Relaxed crystal structures

Sm3Rh2Ge3 (Cmcm), relaxed in r2SCAN:
{"group": "Cmcm", "cell": {"a": 4.322, "b": 10.74, "c": 14.486}, "sites": [["Sm", "4c", 0, 0.1424, 0.25], ["Sm", "8f", 0, 0.4159, 0.1099], ["Rh", "8f", 0, 0.2965, 0.5978], ["Ge", "4c", 0, 0.8391, 0.25], ["Ge", "8f", 0, 0.1228, 0.0367]]}

Ca3Au2Ge3 (Cmcm), relaxed in r2SCAN:
{"group": "Cmcm", "cell": {"a": 4.443, "b": 10.712, "c": 14.843}, "sites": [["Ca", "4c", 0, 0.1222, 0.25], ["Ca", "8f", 0, 0.3975, 0.1095], ["Au", "8f", 0, 0.3109, 0.6042], ["Ge", "4c", 0, 0.8297, 0.25], ["Ge", "8f", 0, 0.1059, 0.0357]]}

Ca3Ir2Ge3 (Cmcm), relaxed in r2SCAN:
{"group": "Cmcm", "cell": {"a": 4.306, "b": 10.964, "c": 14.005}, "sites": [["Ca", "4c", 0, 0.1398, 0.25], ["Ca", "8f", 0, 0.423, 0.1144], ["Ir", "8f", 0, 0.2835, 0.5851], ["Ge", "4c", 0, 0.825, 0.25], ["Ge", "8f", 0, 0.1234, 0.0402]]}

Pr3Rh2Ge3 (Cmcm), no spin, relaxed in r2SCAN:
{"group": "Cmcm", "cell": {"a": 4.23, "b": 11.096, "c": 15.563}, "sites": [["Pr", "4c", 0, 0.0849, 0.25], ["Pr", "8f", 0, 0.3616, 0.0949], ["Rh", "8f", 0, 0.349, 0.6212], ["Ge", "4c", 0, 0.7969, 0.25], ["Ge", "8f", 0, 0.0834, 0.0523]]}

Pr3Rh2Ge3 (Cmcm), no spin, relaxed in r2SCAN:
{"group": "Cmcm", "cell": {"a": 4.355, "b": 11.062, "c": 14.74}, "sites": [["Pr", "4c", 0, 0.1434, 0.25], ["Pr", "8f", 0, 0.419, 0.1088], ["Rh", "8f", 0, 0.2939, 0.5994], ["Ge", "4c", 0, 0.8388, 0.25], ["Ge", "8f", 0, 0.1342, 0.0369]]}

Pr3Pd2Ge3 (Cmcm), no spin, relaxed in r2SCAN:
{"group": "Cmcm", "cell": {"a": 4.364, "b": 11.021, "c": 15.479}, "sites": [["Pr", "4c", 0, 0.0929, 0.25], ["Pr", "8f", 0, 0.3678, 0.0956], ["Pd", "8f", 0, 0.3432, 0.6175], ["Ge", "4c", 0, 0.8058, 0.25], ["Ge", "8f", 0, 0.0894, 0.0485]]}

Ca3Zn2Ge3 (Cmcm), relaxed in r2SCAN:
{"group": "Cmcm", "cell": {"a": 4.297, "b": 11.062, "c": 15.085}, "sites": [["Ca", "4c", 0, 0.0737, 0.25], ["Ca", "8f", 0, 0.3629, 0.1005], ["Zn", "8f", 0, 0.3473, 0.6172], ["Ge", "4c", 0, 0.7903, 0.25], ["Ge", "8f", 0, 0.0862, 0.0517]]}
